Relaxed structures from a DFT study of these cases:
- bulk tetragonal (P4mm) BaTiO3; stress-free
- bulk cubic perovskite SrIrO3; stress-free
- a shorted capacitor of tetragonal (P4mm) BaTiO3 (001) between SrO-ended SrIrO3(001) electrodes; 17 cation planes thick, ending in TiO2, cubic perovskite SrIrO3 strained to fit the film, abrupt single-domain model

They can include metastable forms, forms that only their symmetry keeps from distorting, and reference structures, such as a clean host or a free molecule. Many lattices were held, and may come from another functional. Learned potentials proposed many of the starting structures, and made any amorphous part.

A periodic stack of film and electrode (8 Ba, 3 Ir, 36 O, 4 Sr and 9 Ti atoms), relaxed in r2SCAN+rVV10 with its third lattice vector free:
60
Lattice="3.9652 0 0 0 3.9652 0 0 0 48.0127" pbc="T T T"
Ba 0 0 0.043
O 1.983 0 2.003
O 0 1.983 2.003
Ti 1.983 1.983 2.103
O 1.983 1.983 3.977
Ba 0 0 4.062
O 1.983 0 6.033
O 0 1.983 6.033
Ti 1.983 1.983 6.137
O 1.983 1.983 8.007
Ba 0 0 8.091
O 1.983 0 10.062
O 0 1.983 10.062
Ti 1.983 1.983 10.166
O 1.983 1.983 12.037
Ba 0 0 12.12
O 1.983 0 14.092
O 0 1.983 14.092
Ti 1.983 1.983 14.195
Ba 0 0 16.15
O 1.983 1.983 16.066
O 1.983 0 18.124
O 0 1.983 18.124
Ti 1.983 1.983 18.228
O 1.983 1.983 20.099
Ba 0 0 20.183
O 1.983 0 22.155
O 0 1.983 22.155
Ti 1.983 1.983 22.259
O 1.983 1.983 24.13
Ba 0 0 24.214
O 1.983 0 26.185
O 0 1.983 26.185
Ti 1.983 1.983 26.287
O 1.983 1.983 28.161
Ba 0 0 28.25
O 1.983 0 30.223
O 0 1.983 30.223
Ti 1.983 1.983 30.299
O 1.983 1.983 32.132
Sr 0 0 32.211
O 1.983 0 33.984
O 0 1.983 33.984
Ir 1.983 1.983 34.147
O 1.983 1.983 36.127
Sr 0 0 36.186
O 1.983 0 38.008
O 0 1.983 38.008
Ir 1.983 1.983 38.14
O 1.983 1.983 40.104
Sr 0 0 40.167
O 1.983 0 42.008
O 0 1.983 42.008
Ir 1.983 1.983 42.14
O 1.983 1.983 44.086
Sr 0 0 44.161
O 1.983 0 45.971
O 0 1.983 45.971
Ti 1.983 1.983 46.08
O 1.983 1.983 47.966
